Relaxed structures from a DFT study of the intrinsic stacking fault on (111) in a random diamond-cubic Si0.917Sn0.083 alloy

They can include metastable forms and reference structures, such as a clean host or a free molecule. Learned potentials proposed many of the starting structures, and made any amorphous part.

The alloy (Si132Sn12), relaxed in r2SCAN:
144
Lattice="11.7385 -6.7772 0 0 13.5544 0 0 -2.2591 19.2073" pbc="T T T"
Si 7.674 -2.12 0.326
Si 3.837 -2.194 0.391
Si 1.953 1.127 0.401
Si 5.84 1.148 0.384
Si 9.784 1.119 0.399
Si 7.855 4.446 0.39
Si 3.976 4.456 0.413
Si 0.114 4.58 0.388
Si 9.821 7.739 0.442
Sn 5.91 7.931 0.424
Si 1.921 7.972 0.364
Si 0.007 11.25 0.426
Si 11.672 -2.334 2.71
Si 1.964 8.098 2.707
Si 9.789 -5.729 2.807
Si 3.856 -2.228 2.773
Si 1.953 1.123 2.786
Si 5.839 1.139 2.766
Si 9.813 1.161 2.783
Si 4.095 4.414 2.757
Si 7.86 4.515 2.77
Si 11.732 4.526 2.812
Sn 7.769 -2.252 2.866
Si 5.873 7.869 2.974
Si 7.805 2.258 3.502
Sn 2.013 5.671 3.454
Si 11.718 -4.552 3.554
Si 1.925 -1.126 3.597
Si 9.912 -1.064 3.602
Si 5.68 -1.044 3.639
Si 3.914 2.226 3.598
Si 5.927 5.6 3.639
Si 9.793 5.619 3.598
Si 0.012 9.075 3.583
Si 3.93 9.089 3.593
Si 7.858 -4.676 3.7
Si 7.794 2.394 5.837
Si 11.73 -4.564 5.936
Si 7.854 -4.535 6.049
Si 5.698 -1.18 5.972
Si 9.913 -1.189 5.951
Si 1.933 -1.133 5.987
Si 3.931 2.211 5.986
Si 5.916 5.652 6.022
Si 9.786 5.685 5.971
Si 0.003 9.055 5.956
Si 3.922 9.07 5.959
Sn 1.994 5.652 6.165
Si 9.767 3.42 6.558
Si 11.734 -6.775 6.74
Si 5.864 -3.392 6.76
Si 9.826 -3.408 6.778
Si 3.859 -0.017 6.815
Sn 7.809 0.011 6.768
Si 1.946 3.198 6.825
Si 5.86 3.4 6.767
Si 7.85 6.768 6.832
Si 4.084 6.894 6.844
Si 1.976 10.16 6.756
Si 11.632 0.098 6.891
Si 5.885 -3.373 9.147
Si 0.025 0.194 9.101
Sn 9.632 3.273 9.085
Si 5.827 3.357 9.142
Si 2.135 10.087 9.111
Si 9.785 -3.345 9.156
Si 3.906 -0.006 9.187
Si 11.725 -0.008 9.239
Si 1.952 3.365 9.169
Si 3.961 6.808 9.185
Si 7.808 6.807 9.216
Si 7.79 -0.055 9.335
Si 3.897 4.523 9.797
Si 9.781 -5.584 9.932
Si 3.969 -2.257 9.977
Si 7.814 -2.302 9.989
Si 5.846 1.122 10.017
Si 1.997 1.166 9.982
Si 0.014 4.504 9.963
Si 7.654 4.566 10.008
Si 1.978 7.887 9.977
Si 5.861 7.966 9.974
Sn 0.113 11.352 9.975
Si 9.759 0.946 10.122
Si 9.895 -5.561 12.311
Si 5.751 8.066 12.337
Si 7.821 -2.274 12.38
Si 3.895 -2.226 12.389
Si 11.707 -2.245 12.366
Si 1.97 1.089 12.354
Si 5.877 1.06 12.41
Si 7.861 4.34 12.354
Sn 3.91 4.519 12.386
Si 1.9 7.973 12.382
Si 9.801 1.077 12.475
Si 0.009 11.278 12.516
Si 0.029 -0.006 13.053
Si 5.848 -3.301 13.198
Si 9.777 -3.348 13.17
Si 3.907 0.005 13.21
Si 7.836 -0.041 13.205
Si 1.791 3.285 13.202
Si 5.997 3.252 13.24
Si 9.824 3.327 13.217
Si 0.023 6.758 13.217
Sn 7.795 6.766 13.184
Si 3.861 6.974 13.197
Si 1.965 10.196 13.232
Sn 11.736 -6.797 15.604
Si 5.863 -3.324 15.593
Si 9.721 -3.327 15.568
Si 3.951 0.014 15.615
Si 7.848 -0.023 15.596
Si 1.812 3.322 15.569
Si 6.036 3.292 15.604
Si 9.804 3.323 15.612
Si 0.012 6.759 15.616
Si 3.896 6.968 15.565
Si 1.975 10.162 15.624
Si 7.733 6.767 15.742
Si 9.63 -5.558 16.289
Si 11.686 -2.273 16.421
Si 3.905 -2.237 16.419
Si 7.802 -2.222 16.399
Si 5.932 1.079 16.407
Si 9.785 1.086 16.414
Sn 3.917 4.533 16.367
Si 7.907 4.484 16.428
Si 1.933 7.941 16.406
Si 5.822 8.005 16.402
Si 2.074 1.174 16.49
Si 0.002 11.132 16.474
Si 5.773 -5.47 18.748
Sn 9.752 -5.652 18.797
Si 3.894 -2.223 18.798
Si 7.803 -2.175 18.779
Si 11.736 -2.23 18.808
Si 5.899 1.114 18.778
Si 9.807 1.092 18.807
Si 7.951 4.376 18.772
Si 1.949 7.931 18.771
Si 0.042 11.219 18.845
Si 2.016 1.123 18.854
Si 3.79 4.441 18.919

The alloy (Si132Sn12), relaxed in r2SCAN:
144
Lattice="11.7385 -6.7772 0 0 13.5544 0 1.9564 1.1295 19.2064" pbc="T T T"
Si 7.672 -2.123 0.32
Si 1.954 1.133 0.396
Si 5.84 1.147 0.376
Si 9.784 1.116 0.396
Si 7.856 4.449 0.392
Si 3.968 4.451 0.41
Si 11.749 4.47 0.427
Si 0.114 4.577 0.389
Si 9.816 7.737 0.441
Sn 5.915 7.934 0.44
Si 1.92 7.974 0.373
Si 3.84 11.357 0.396
Si 11.675 -2.335 2.713
Si 1.961 8.099 2.715
Si 1.954 1.127 2.784
Si 5.84 1.137 2.763
Si 9.814 1.156 2.783
Si 4.089 4.409 2.754
Si 7.859 4.516 2.766
Si 11.732 4.526 2.809
Si 9.784 7.825 2.807
Si 3.858 11.325 2.773
Sn 7.767 -2.254 2.863
Si 5.873 7.871 2.986
Si 7.81 2.26 3.494
Sn 2.015 5.673 3.466
Si 11.715 -4.552 3.554
Si 9.911 -1.069 3.607
Si 5.681 -1.046 3.644
Si 3.917 2.225 3.598
Si 11.746 2.303 3.585
Si 5.924 5.598 3.632
Si 9.792 5.619 3.593
Si 3.927 9.092 3.596
Si 1.927 12.431 3.591
Si 7.859 8.882 3.706
Si 7.803 2.4 5.827
Si 11.727 -4.566 5.936
Si 5.698 -1.186 5.98
Si 9.912 -1.196 5.962
Si 3.939 2.21 5.985
Si 11.736 2.287 5.957
Si 5.913 5.652 6.011
Si 9.783 5.684 5.963
Si 3.915 9.075 5.959
Si 1.936 12.424 5.981
Si 7.853 9.02 6.055
Sn 2.001 5.652 6.182
Si 9.764 3.428 6.578
Si 11.731 6.772 6.725
Si 9.824 -3.42 6.804
Si 3.86 -0.017 6.818
Sn 7.807 0.019 6.756
Si 1.949 3.188 6.82
Si 5.873 3.4 6.758
Si 7.845 6.765 6.819
Si 4.093 6.904 6.845
Si 1.968 10.166 6.758
Si 5.858 10.15 6.772
Si 11.632 0.107 6.882
Sn 9.629 3.296 9.115
Si 5.842 3.362 9.13
Si 11.755 6.95 9.08
Si 2.123 10.093 9.114
Si 9.778 -3.367 9.193
Si 3.901 -0.006 9.191
Si 11.725 0.007 9.224
Si 1.95 3.35 9.161
Si 3.979 6.819 9.185
Si 7.803 6.794 9.198
Si 5.876 10.16 9.163
Si 7.778 -0.036 9.317
Si 3.906 4.525 9.733
Si 11.758 -2.258 9.925
Si 9.778 7.914 9.941
Si 7.791 -2.283 9.959
Si 1.97 1.14 9.979
Si 5.836 1.139 10.021
Si 7.642 4.585 10.047
Sn 11.855 4.585 10.023
Si 1.989 7.889 9.967
Si 5.888 7.943 10.032
Si 3.963 11.294 9.973
Si 9.751 0.955 10.109
Si 7.675 -2.178 12.323
Si 11.808 -2.18 12.304
Sn 3.963 4.526 12.296
Si 9.798 7.719 12.319
Si 1.919 1.051 12.353
Si 5.859 1.129 12.419
Si 7.835 4.485 12.422
Si 1.956 7.98 12.369
Si 5.899 7.96 12.436
Si 3.876 11.314 12.38
Si 9.782 1.116 12.458
Si 11.763 4.49 12.574
Si 1.868 3.293 13.036
Sn 9.73 -3.42 13.171
Si 3.897 0.009 13.2
Si 7.801 0.017 13.199
Si 11.779 0.041 13.186
Si 9.792 3.377 13.22
Si 7.832 6.73 13.188
Si 11.75 6.727 13.238
Si 3.895 6.923 13.202
Si 1.977 10.177 13.242
Si 5.821 10.226 13.175
Si 5.99 3.316 13.277
Si 3.912 -0.001 15.605
Si 7.814 0.047 15.594
Si 11.695 0.06 15.578
Sn 1.944 3.344 15.584
Si 9.804 3.375 15.607
Si 7.983 6.7 15.569
Si 11.765 6.732 15.627
Si 3.797 6.752 15.562
Si 1.974 10.151 15.633
Si 5.852 10.339 15.55
Si 9.692 -3.398 15.732
Si 5.93 3.394 15.652
Si 11.592 -2.174 16.285
Si 7.775 -2.173 16.397
Si 5.855 1.137 16.42
Si 9.759 1.163 16.389
Si 7.897 4.49 16.412
Si 11.744 4.484 16.417
Si 4.025 4.571 16.443
Si 1.917 7.898 16.43
Sn 5.89 7.929 16.408
Si 9.855 7.878 16.421
Si 3.898 11.332 16.398
Si 1.961 0.966 16.495
Si 7.727 -2.088 18.744
Sn 11.709 -2.266 18.794
Si 5.847 1.158 18.799
Si 9.759 1.211 18.771
Si 3.966 4.516 18.822
Si 7.858 4.513 18.78
Si 11.764 4.483 18.808
Si 9.901 7.765 18.767
Si 1.958 7.935 18.813
Si 3.911 11.321 18.768
Si 5.752 7.833 18.949
Si 2.001 14.607 18.858

The alloy (Si132Sn12), relaxed in r2SCAN:
144
Lattice="11.7385 -6.7772 0 0 13.5544 0 -1.9564 1.1295 19.2061" pbc="T T T"
Si 7.68 -2.126 0.328
Si 3.838 -2.198 0.395
Si 1.955 1.127 0.401
Si 9.787 1.116 0.393
Si 5.841 1.151 0.376
Si 3.974 4.448 0.41
Si 7.85 4.448 0.384
Si 0.112 4.58 0.392
Si 9.816 7.738 0.447
Sn 5.915 7.931 0.432
Si 1.917 7.974 0.372
Si 0.016 11.249 0.426
Si -0.068 4.442 2.712
Si 1.96 8.1 2.715
Si 1.956 1.122 2.787
Si 5.841 1.139 2.763
Si 9.814 1.157 2.78
Si 4.094 4.408 2.752
Si 7.856 4.517 2.761
Si 9.784 7.825 2.81
Si -0.001 11.301 2.809
Si 3.856 11.324 2.776
Sn 7.77 -2.253 2.87
Si 5.873 7.871 2.981
Si -0.022 2.224 3.549
Si 7.808 2.262 3.495
Sn 2.013 5.67 3.455
Si 9.913 -1.065 3.61
Si 5.678 -1.045 3.647
Si 3.917 2.227 3.596
Si 5.923 5.599 3.633
Si 9.795 5.616 3.586
Si 0.005 9.077 3.587
Si 3.927 9.091 3.602
Si 1.925 12.429 3.601
Si 7.856 8.881 3.707
Si 7.797 2.403 5.829
Si -0.008 2.209 5.928
Si 5.692 -1.183 5.986
Si 9.914 -1.193 5.963
Si 3.939 2.214 5.98
Si 5.912 5.653 6.011
Si 9.791 5.682 5.957
Si -0.007 9.057 5.959
Si 3.915 9.073 5.97
Si 1.932 12.421 5.991
Si 7.852 -4.533 6.054
Sn 1.993 5.648 6.169
Si 9.763 3.427 6.573
Si -0.006 13.555 6.737
Si 9.831 -3.42 6.785
Si 3.853 -0.006 6.818
Sn 7.808 0.02 6.752
Si 1.949 3.187 6.814
Si 5.869 3.405 6.766
Si 7.855 6.76 6.802
Si 4.083 6.894 6.843
Si 1.961 10.159 6.764
Si 5.861 10.153 6.784
Si -0.103 6.878 6.896
Si 0.02 0.191 9.099
Sn 9.63 3.294 9.107
Si 5.838 3.367 9.143
Si 2.11 10.088 9.122
Si 5.886 -3.391 9.181
Si 9.794 -3.366 9.165
Si 3.888 0.014 9.19
Si 1.953 3.348 9.153
Si -0.004 6.775 9.244
Si 3.968 6.802 9.183
Si 7.819 6.784 9.172
Si 7.788 -0.035 9.312
Si 3.893 4.513 9.769
Si 9.771 -5.626 9.94
Si 3.949 -2.243 9.937
Si 0.034 4.501 9.935
Si 7.827 -2.281 9.951
Si 5.841 1.135 10.008
Si 1.966 1.167 10.021
Si 7.65 4.586 10.046
Si 1.995 7.884 9.999
Si 5.896 7.912 9.975
Sn 0.104 11.375 10.021
Si 9.758 0.958 10.11
Si 3.763 -2.154 12.311
Si 7.942 -2.187 12.316
Si 0.006 4.514 12.325
Sn 3.899 4.477 12.345
Si 5.916 7.781 12.34
Si 9.783 7.877 12.332
Si 1.899 1.115 12.417
Si 5.879 1.108 12.399
Si 7.856 4.492 12.421
Si 1.95 7.954 12.417
Si 9.799 1.139 12.457
Si -0.034 11.321 12.57
Si 9.814 -3.408 13
Sn 5.844 -3.367 13.182
Si 7.848 0.019 13.185
Si 3.88 0.053 13.192
Si 1.81 3.315 13.249
Si 9.784 3.379 13.234
Si -0.002 6.749 13.178
Si 7.863 6.735 13.201
Si 3.927 6.884 13.211
Si 1.921 10.216 13.204
Si -0.032 13.57 13.245
Si 5.998 3.31 13.256
Sn 9.787 -3.426 15.562
Si -0.004 0.015 15.633
Si 7.761 0.05 15.577
Si 3.901 0.054 15.591
Si 1.978 3.397 15.63
Si 5.913 3.364 15.625
Si 9.774 3.373 15.627
Si -0.111 6.717 15.554
Si 4.069 6.719 15.575
Si 7.859 6.72 15.603
Si 1.954 10.327 15.572
Si 5.779 10.159 15.739
Si 7.686 -2.183 16.278
Si 3.868 -2.167 16.408
Si 1.944 1.146 16.425
Si 9.738 1.108 16.406
Si 5.843 1.157 16.406
Si 3.975 4.485 16.366
Si 7.832 4.489 16.436
Sn 1.965 7.918 16.418
Si 5.952 7.877 16.413
Si -0.019 11.328 16.384
Si 0.106 4.565 16.482
Si 9.776 7.752 16.493
Si 3.941 4.509 18.749
Sn 7.801 -2.269 18.789
Si 3.818 -2.084 18.752
Si 1.938 1.161 18.801
Si 5.846 1.209 18.782
Si 9.785 1.155 18.798
Si 0.051 4.513 18.849
Si 7.853 4.488 18.82
Si 5.995 7.765 18.761
Si -0.002 11.318 18.758
Si -1.918 14.612 18.858
Si 1.833 7.829 18.955

The alloy (Si132Sn12), relaxed in r2SCAN:
144
Lattice="11.7385 -6.7772 0 0 13.5544 0 1.9564 1.1295 19.2089" pbc="T T T"
Si 7.694 -2.119 0.318
Si 1.966 1.132 0.416
Si 5.838 1.144 0.393
Si 9.786 1.124 0.399
Si 3.945 4.433 0.4
Si 7.845 4.438 0.404
Si 11.756 4.475 0.418
Si 0.107 4.577 0.378
Si 9.825 7.742 0.442
Sn 5.907 7.935 0.449
Si 1.914 7.977 0.405
Si 3.85 11.351 0.389
Si 11.671 -2.335 2.703
Si 4.076 4.398 2.748
Si 1.956 8.102 2.741
Si 1.962 1.127 2.798
Si 5.839 1.135 2.779
Si 9.812 1.161 2.787
Si 7.854 4.51 2.775
Si 11.734 4.529 2.804
Si 9.786 7.83 2.807
Si 3.863 11.32 2.771
Sn 7.78 -2.257 2.859
Si 5.867 7.87 2.994
Si 7.807 2.258 3.509
Sn 2.007 5.667 3.467
Si 11.717 -4.55 3.554
Si 5.688 -1.055 3.642
Si 9.915 -1.066 3.606
Si 3.917 2.224 3.616
Si 11.74 2.308 3.596
Si 5.913 5.592 3.627
Si 9.792 5.621 3.589
Si 3.927 9.093 3.613
Si 1.93 12.426 3.59
Si 7.856 8.88 3.708
Si 7.798 2.402 5.841
Si 11.727 -4.566 5.935
Si 5.705 -1.194 5.98
Si 9.91 -1.194 5.959
Si 3.936 2.211 6.001
Si 11.731 2.289 5.967
Si 5.906 5.649 6.008
Si 9.786 5.688 5.962
Si 3.917 9.073 5.978
Si 1.939 12.418 5.978
Si 7.852 9.021 6.058
Sn 1.987 5.644 6.181
Si 9.763 3.435 6.582
Si 11.741 6.773 6.725
Si 9.827 -3.415 6.799
Si 3.867 -0.023 6.81
Sn 7.809 0.021 6.763
Si 1.941 3.186 6.835
Si 5.869 3.405 6.775
Si 7.842 6.765 6.813
Si 4.081 6.892 6.843
Si 5.865 10.149 6.792
Si 1.968 10.165 6.767
Si 11.625 0.105 6.887
Sn 9.635 3.31 9.116
Si 11.776 6.958 9.082
Si 2.123 10.094 9.124
Si 9.787 -3.362 9.186
Si 3.917 -0.012 9.177
Si 11.716 0.004 9.23
Si 1.94 3.348 9.178
Si 5.834 3.369 9.151
Si 3.958 6.805 9.181
Si 7.798 6.796 9.191
Si 5.889 10.159 9.192
Si 7.788 -0.029 9.326
Si 3.885 4.515 9.767
Si 9.782 7.919 9.908
Si 7.817 -2.275 9.97
Si 11.75 -2.255 9.957
Si 2.009 1.139 9.981
Si 5.838 1.137 10.015
Si 7.649 4.595 10.041
Sn 11.858 4.594 10.024
Si 1.971 7.884 9.962
Si 5.864 7.922 10.016
Si 3.968 11.294 9.972
Si 9.756 0.975 10.11
Si 11.697 -2.228 12.335
Si 7.818 -2.113 12.319
Si 1.985 1.05 12.342
Sn 3.885 4.48 12.325
Si 9.92 7.808 12.254
Si 1.904 7.948 12.345
Si 5.851 1.124 12.393
Si 9.776 1.165 12.441
Si 7.844 4.529 12.397
Si 5.774 7.871 12.383
Si 3.907 11.295 12.359
Si 11.772 4.505 12.564
Si 11.798 -4.534 12.955
Si 3.849 9.045 13.145
Si 5.851 -1.116 13.151
Si 9.758 -1.08 13.158
Si 3.891 2.096 13.246
Si 7.799 2.267 13.187
Si 11.729 2.26 13.222
Si 9.813 5.626 13.19
Si 1.833 5.743 13.188
Si 5.959 5.669 13.222
Sn 7.889 9.055 13.195
Si 1.976 12.409 13.241
Sn 11.785 -4.545 15.511
Si 9.754 -1.045 15.541
Si 3.759 9.128 15.524
Si 5.867 -1.126 15.552
Si 3.941 2.204 15.628
Si 7.822 2.242 15.582
Si 11.717 2.271 15.612
Si 5.872 5.489 15.573
Si 9.752 5.617 15.589
Si 1.98 5.724 15.564
Si 1.978 12.425 15.629
Si 7.931 9.111 15.753
Si 11.731 -2.1 16.221
Si 7.841 -2.178 16.382
Si 5.898 1.115 16.397
Si 9.767 1.175 16.38
Si 3.887 4.47 16.377
Si 7.836 4.456 16.39
Si 11.739 4.528 16.403
Sn 5.8 7.893 16.439
Si 1.922 7.951 16.411
Si 3.914 11.321 16.376
Si 2.093 1.051 16.494
Si 9.739 7.813 16.462
Si 7.753 -2.079 18.744
Sn 11.713 -2.271 18.752
Si 5.855 1.156 18.798
Si 9.759 1.22 18.778
Si 3.938 4.493 18.795
Si 7.843 4.5 18.778
Si 11.762 4.493 18.812
Si 9.902 7.758 18.805
Si 1.962 7.947 18.815
Si 3.918 11.31 18.766
Si 2.019 1.069 18.87
Si 5.73 7.824 18.988

The alloy (Si132Sn12), relaxed in r2SCAN:
144
Lattice="11.7385 -6.7772 0 0 13.5544 0 -1.9564 1.1295 19.2083" pbc="T T T"
Si 7.69 -2.129 0.311
Si 3.858 -2.221 0.383
Si 1.956 1.13 0.408
Si 9.785 1.123 0.409
Si 5.848 1.151 0.394
Si 3.956 4.45 0.406
Si 7.836 4.454 0.377
Si 0.096 4.589 0.398
Si 1.914 7.979 0.379
Si 0.008 11.251 0.431
Si 9.802 7.747 0.46
Sn 5.907 7.937 0.458
Si -0.079 4.447 2.716
Si 1.958 8.101 2.723
Si 1.957 1.125 2.793
Si 5.846 1.142 2.777
Si 9.813 1.162 2.794
Si 4.083 4.407 2.752
Si 7.851 4.519 2.758
Si 9.776 7.83 2.819
Si -0.005 11.303 2.813
Si 3.866 11.311 2.765
Sn 7.776 -2.259 2.856
Si 5.867 7.872 3.001
Si 7.81 2.267 3.506
Sn 2.005 5.668 3.458
Si 5.686 -1.053 3.636
Si 9.907 -1.063 3.618
Si -0.024 2.227 3.553
Si 3.917 2.226 3.607
Si 5.918 5.596 3.633
Si 9.789 5.618 3.589
Si 0.007 9.081 3.598
Si 3.925 9.09 3.615
Si 1.935 12.422 3.587
Si 7.853 8.883 3.717
Si 7.8 2.407 5.839
Si -0.01 2.212 5.933
Si 5.701 -1.191 5.975
Si 9.908 -1.191 5.969
Si 3.937 2.211 5.995
Si 5.908 5.651 6.013
Si 9.786 5.684 5.96
Si -0.005 9.063 5.971
Si 3.916 9.072 5.98
Si 1.942 12.413 5.978
Si 7.851 -4.532 6.062
Sn 1.984 5.644 6.172
Si 9.763 3.433 6.587
Si 0.003 13.55 6.715
Si 9.824 -3.416 6.797
Si 3.863 -0.021 6.814
Sn 7.803 0.023 6.758
Si 1.944 3.187 6.83
Si 5.868 3.407 6.772
Si 7.846 6.764 6.813
Si 4.073 6.89 6.84
Si 1.966 10.16 6.777
Si 5.864 10.154 6.791
Si -0.111 6.882 6.898
Si 0.039 0.185 9.069
Sn 9.63 3.308 9.123
Si 5.835 3.372 9.147
Si 2.12 10.087 9.138
Si 5.891 -3.391 9.189
Si 9.784 -3.363 9.18
Si 3.912 -0.01 9.185
Si 1.945 3.35 9.174
Si -0.018 6.781 9.246
Si 3.949 6.803 9.176
Si 7.805 6.794 9.187
Si 7.782 -0.034 9.32
Si 3.89 4.518 9.773
Si 9.791 -5.635 9.904
Si 0.011 4.513 9.942
Si 3.969 -2.264 9.973
Si 7.822 -2.275 9.981
Si 2 1.146 9.988
Si 5.84 1.141 10.009
Si 7.646 4.597 10.049
Si 1.977 7.88 10.002
Si 5.864 7.916 9.979
Sn 0.116 11.38 10.015
Si 9.748 0.967 10.109
Si 7.834 -2.115 12.339
Si -0.043 4.531 12.311
Sn 3.898 4.486 12.335
Si 9.933 7.808 12.25
Si 5.777 7.861 12.329
Si 1.976 1.062 12.355
Si 5.858 1.132 12.381
Si 9.769 1.157 12.437
Si 7.841 4.538 12.409
Si 1.915 7.938 12.405
Si 3.915 11.289 12.356
Si 0.025 11.297 12.551
Si 0.048 2.254 13.004
Si 5.855 -1.104 13.135
Sn 7.881 -4.529 13.155
Si 9.794 -1.088 13.171
Si 3.898 2.095 13.236
Si 7.801 2.274 13.193
Si 9.806 5.641 13.202
Si 1.813 5.697 13.19
Si 5.964 5.695 13.241
Si 3.901 9.038 13.163
Si -0.031 9.053 13.193
Si 1.978 12.409 13.219
Si 5.883 -1.091 15.527
Si 4.055 9.112 15.549
Si 1.99 -1.149 15.596
Si 9.789 -1.086 15.563
Sn -0.01 2.226 15.579
Si 3.96 2.204 15.611
Si 7.796 2.279 15.591
Si 1.948 5.526 15.551
Si 5.876 5.653 15.613
Si 9.723 5.654 15.606
Si -0.148 9.122 15.56
Si 7.834 9.006 15.704
Si 7.83 -2.253 16.213
Si 3.958 -2.224 16.342
Si 5.904 1.132 16.389
Si 9.72 1.159 16.394
Si 3.928 4.468 16.354
Si 7.809 4.502 16.416
Sn 1.954 7.93 16.408
Si 5.895 7.898 16.401
Si -0.031 11.353 16.368
Si 2.09 1.048 16.467
Si -0.022 4.63 16.462
Si 9.669 7.819 16.52
Si 3.849 -2.103 18.713
Sn 7.806 -2.272 18.753
Si 1.953 1.147 18.837
Si 5.855 1.212 18.784
Si 9.778 1.17 18.804
Si 0.025 4.519 18.847
Si 3.923 4.504 18.755
Si 7.844 4.489 18.82
Si 5.974 7.781 18.766
Si -0.008 11.322 18.759
Si 9.811 7.843 18.888
Si 1.831 7.835 18.96

The alloy (Si132Sn12), relaxed in r2SCAN:
144
Lattice="11.7385 -6.7772 0 0 13.5544 0 0 -2.2591 19.2075" pbc="T T T"
Si 7.687 -2.126 0.308
Si 3.846 -2.201 0.398
Si 1.957 1.114 0.421
Si 9.781 1.141 0.43
Si 5.835 1.152 0.404
Si 3.968 4.449 0.409
Si 7.846 4.464 0.38
Si 0.11 4.581 0.368
Sn 5.909 7.92 0.436
Si 1.927 7.986 0.394
Si 0.008 11.276 0.4
Si 9.818 7.726 0.468
Si 11.666 -2.333 2.694
Si 1.968 8.105 2.733
Si 9.785 -5.736 2.825
Si 3.862 -2.23 2.777
Si 1.955 1.116 2.801
Si 5.836 1.143 2.786
Si 9.809 1.173 2.806
Si 4.087 4.41 2.755
Si 7.854 4.525 2.761
Si 11.732 4.54 2.794
Sn 7.775 -2.257 2.852
Si 5.871 7.864 2.985
Si 7.802 2.275 3.51
Sn 2.005 5.669 3.457
Si 11.716 -4.548 3.553
Si 1.928 -1.13 3.599
Si 9.912 -1.063 3.602
Si 5.688 -1.05 3.642
Si 3.91 2.229 3.613
Si 5.92 5.596 3.639
Si 9.791 5.614 3.602
Si 0.01 9.094 3.586
Si 3.935 9.094 3.61
Si 7.855 -4.673 3.704
Si 7.794 2.414 5.844
Si 11.729 -4.563 5.937
Si 5.705 -1.189 5.979
Si 9.91 -1.193 5.954
Si 1.938 -1.138 5.985
Si 3.932 2.213 6.001
Si 11.736 2.294 5.96
Si 5.909 5.65 6.019
Si 9.786 5.68 5.972
Si 3.924 9.072 5.974
Si 7.851 -4.533 6.053
Sn 1.984 5.643 6.172
Si 9.764 3.428 6.593
Si -0.001 -0.004 6.725
Si 5.867 -3.401 6.789
Si 9.824 -3.417 6.792
Si 3.865 -0.023 6.813
Sn 7.811 0.026 6.751
Si 1.943 3.189 6.844
Si 5.86 3.406 6.784
Si 7.847 6.765 6.818
Si 4.076 6.887 6.839
Si 1.974 10.161 6.764
Si 11.626 0.108 6.881
Si 0.031 0.181 9.08
Sn 9.635 3.299 9.129
Si 2.132 10.087 9.118
Si 5.893 -3.39 9.186
Si 9.784 -3.365 9.177
Si 3.915 -0.016 9.183
Si 11.718 0.006 9.226
Si 1.944 3.349 9.192
Si 5.824 3.366 9.161
Si 3.952 6.798 9.176
Si 7.804 6.796 9.194
Si 7.794 -0.03 9.311
Si 3.885 4.519 9.81
Si 9.785 -5.63 9.924
Si 0.005 4.522 9.94
Si 3.972 -2.265 9.977
Si 7.823 -2.269 9.965
Si 1.999 1.134 9.982
Si 5.846 1.127 10.009
Si 7.643 4.592 10.037
Si 1.975 7.884 9.969
Si 5.86 7.922 9.981
Sn 0.13 11.367 10.005
Si 9.759 0.962 10.122
Si 9.925 -5.732 12.278
Si 11.683 -2.23 12.311
Si 7.829 -2.104 12.317
Si 1.976 1.041 12.34
Si 5.768 7.874 12.331
Si 3.915 -2.272 12.368
Si 5.866 1.104 12.383
Sn 3.887 4.495 12.387
Si 7.843 4.526 12.389
Si 1.904 7.951 12.356
Si 9.78 1.146 12.458
Si 0.047 11.274 12.54
Si 0.071 2.267 12.981
Si 9.826 5.611 13.149
Sn 7.855 -4.491 13.164
Si 1.982 -1.158 13.243
Si 5.861 -1.131 13.165
Si 9.77 -1.1 13.198
Si 3.9 2.067 13.208
Si 7.805 2.262 13.182
Si 11.724 2.262 13.222
Si 1.784 5.745 13.184
Si 5.986 5.712 13.235
Si 3.868 9.03 13.158
Sn 0.032 2.275 15.548
Si 9.786 5.593 15.529
Si 1.991 -1.191 15.633
Si 5.886 -1.167 15.574
Si 9.732 -1.086 15.601
Si 3.956 2.053 15.571
Si 7.82 2.255 15.576
Si 11.712 2.286 15.613
Si 6.008 5.74 15.602
Si 1.794 5.795 15.555
Si 3.894 9.045 15.555
Si 7.779 -4.477 15.716
Si 9.654 -5.748 16.261
Si 3.941 -2.286 16.398
Si 7.827 -2.225 16.428
Si 5.931 1.064 16.382
Si 9.765 1.154 16.401
Sn 3.875 4.502 16.365
Si 7.877 4.492 16.365
Si 1.933 7.993 16.386
Si 5.829 7.962 16.389
Si 0 11.305 16.405
Si 11.677 -2.092 16.463
Si 2.074 0.998 16.481
Si 5.778 -5.486 18.75
Si 7.953 4.393 18.74
Sn 9.76 -5.692 18.785
Si 3.902 -2.234 18.8
Si 7.804 -2.156 18.812
Si 11.736 -2.195 18.846
Si 5.896 1.114 18.773
Si 9.8 1.111 18.809
Si 1.952 7.941 18.77
Si 0.038 11.256 18.816
Si 2.012 1.095 18.859
Si 3.78 4.438 18.932
